Relaxed surfaces of RuI3 (Pmmn)

Miller indices refer to the conventional cell with roughly a = 6.3 Å, b = 12.1 Å, c = 7.0 Å. A slab's termination, or an adsorbate's site, needn't be the most stable one. Unless it was free, the lattice is the bulk crystal's, which may come from another functional.

A (001) slab (24 I and 8 Ru atoms), relaxed in r2SCAN+rVV10:
32
Lattice="6.2183 0 0 0 12.1358 0 0 0 29.5475" pbc="T T F"
I 1.555 9.102 7.185
I 4.664 7.277 8.372
I 4.664 10.927 8.372
Ru 0.174 9.102 9.432
Ru 2.935 9.102 9.432
I 1.555 7.138 10.539
I 1.555 11.065 10.539
I 1.555 3.034 10.976
I 4.664 9.102 11.553
I 4.664 1.088 11.951
I 4.664 4.98 11.951
Ru 3.283 3.034 13.086
Ru 6.044 3.034 13.086
I 1.555 1.206 14.151
I 1.555 4.862 14.151
I 1.555 9.102 14.209
I 4.664 3.034 15.338
I 4.664 7.274 15.397
I 4.664 10.93 15.397
Ru 0.174 9.102 16.461
Ru 2.935 9.102 16.461
I 1.555 7.156 17.597
I 1.555 11.048 17.597
I 1.555 3.034 17.994
I 4.664 9.102 18.572
I 4.664 1.07 19.008
I 4.664 4.998 19.008
Ru 3.283 3.034 20.116
Ru 6.044 3.034 20.116
I 1.555 1.209 21.175
I 1.555 4.859 21.175
I 4.664 3.034 22.362

A (010) slab (12 I and 4 Ru atoms), relaxed in r2SCAN+rVV10:
16
Lattice="6.2183 0 0 0 7.0104 0 0 0 24.403" pbc="T T F"
I 4.664 4.211 7.195
I 1.555 6.363 7.327
I 1.555 3.189 9.144
I 4.664 0.551 9.159
Ru 3.282 5.312 9.155
Ru 6.045 5.312 9.155
I 1.555 6.368 10.986
I 4.664 4.193 11.115
I 1.555 2.817 13.288
I 4.664 0.642 13.417
Ru 0.173 1.698 15.248
Ru 2.936 1.698 15.248
I 1.555 6.459 15.245
I 4.664 3.821 15.259
I 4.664 0.647 17.076
I 1.555 2.8 17.208

A (021) slab (36 I and 12 Ru atoms), relaxed in r2SCAN+rVV10:
48
Lattice="6.2183 0 0 0 18.5435 0 0 0 30.242" pbc="T T F"
I 4.664 1.146 7.205
I 1.555 17.672 8.007
I 1.555 2.71 8.728
Ru 3.284 0.709 9.409
Ru 6.044 0.709 9.409
I 4.664 12.91 9.561
I 4.664 17.116 10.127
I 1.555 10.829 10.167
I 4.664 2.401 10.894
I 1.555 14.649 10.865
I 1.555 0.301 11.484
Ru 0.173 12.531 11.636
Ru 2.936 12.531 11.636
I 4.664 6.442 11.804
I 4.664 10.536 12.336
I 1.555 4.414 12.609
I 4.664 14.14 13.016
I 1.555 8.005 13.324
I 1.555 12.108 13.852
Ru 3.282 6.007 14.012
Ru 6.046 6.007 14.012
I 4.664 18.236 14.158
I 4.664 3.878 14.758
I 1.555 16.14 14.751
I 1.555 1.422 15.484
I 4.664 7.704 15.491
I 1.555 5.608 16.084
Ru 0.173 17.837 16.231
Ru 2.937 17.837 16.231
I 4.664 11.736 16.39
I 4.664 15.839 16.918
I 1.555 9.704 17.226
I 4.664 0.886 17.633
I 1.555 13.308 17.906
I 1.555 17.402 18.438
Ru 3.282 11.313 18.606
Ru 6.045 11.313 18.606
I 4.664 4.999 18.758
I 1.555 2.9 19.349
I 4.664 9.195 19.377
I 1.555 6.728 20.115
I 4.664 13.015 20.075
I 1.555 10.934 20.681
Ru 0.174 4.592 20.833
Ru 2.935 4.592 20.833
I 4.664 2.591 21.514
I 4.664 6.172 22.235
I 1.555 4.154 23.037
